Relaxed surfaces of ZnTa3Se6 (P6322)

Miller indices refer to the conventional cell with roughly a = 6.0 Å, c = 13.3 Å. A slab's termination, or an adsorbate's site, needn't be the most stable one. Unless it was free, the lattice is the bulk crystal's, which may come from another functional.

A (0001) slab (24 Se, 12 Ta and 4 Zn atoms), relaxed in r2SCAN:
40
Lattice="6.0523 0 0 0 10.483 0 0 0 27.884" pbc="T T F"
Zn 0.054 6.988 7.896
Se 4.032 0.01 9.022
Se 4.046 3.476 9.022
Se 1.058 5.145 9.044
Se 3.957 6.991 8.984
Se 1.062 8.83 9.043
Se 1.002 1.754 9.059
Ta 5.993 0.027 10.689
Ta 3.048 1.75 10.68
Ta 5.997 3.465 10.702
Ta 3.098 5.232 10.678
Ta 6.04 6.988 10.714
Ta 3.096 8.745 10.69
Se 1.035 1.707 12.342
Se 1.054 5.272 12.309
Se 0.991 8.746 12.306
Se 4.043 0.04 12.371
Se 3.976 3.491 12.373
Se 4.07 6.95 12.355
Zn 0.048 3.498 13.918
Zn 2.979 8.74 13.966
Se 5.009 1.709 15.529
Se 5.035 5.282 15.513
Se 1.991 6.948 15.542
Se 5.103 8.733 15.511
Se 1.972 0.031 15.575
Se 2.035 3.505 15.578
Ta 3.038 1.747 17.17
Ta 5.982 3.503 17.194
Ta 3.086 5.269 17.195
Ta 6.031 6.991 17.204
Ta 3.081 8.706 17.182
Ta 5.981 10.473 17.206
Se 1.964 3.588 18.841
Se 2.024 6.995 18.825
Se 1.968 10.386 18.84
Se 5.122 1.75 18.9
Se 5.046 5.252 18.862
Se 5.032 8.718 18.862
Zn 2.972 1.746 19.988

A (0001) slab (12 Se, 6 Ta and 2 Zn atoms), relaxed in r2SCAN with the first 10 atoms held:
20
Lattice="6.0523 0 0 -3.0262 5.2415 0 0 0 26.2877" pbc="T T F"
Ta 0 0 10.696
Ta 3.026 1.747 10.679
Ta 0 3.494 10.713
Se 4.055 0.047 12.346
Se 1.039 1.706 12.346
Se 3.984 3.489 12.346
Zn 0 3.494 13.942
Se 1.997 0.047 15.538
Se 5.014 1.706 15.538
Se 2.068 3.489 15.538
Zn 3.026 1.747 7.811
Se 0.92 1.752 9.023
Se -1.969 3.569 9.023
Se 1.049 5.162 9.023
Ta 0 0 17.202
Ta 3.026 1.747 17.208
Ta 0 3.494 17.186
Se -1.002 1.755 18.834
Se 2.008 3.496 18.834
Se -1.005 5.232 18.834
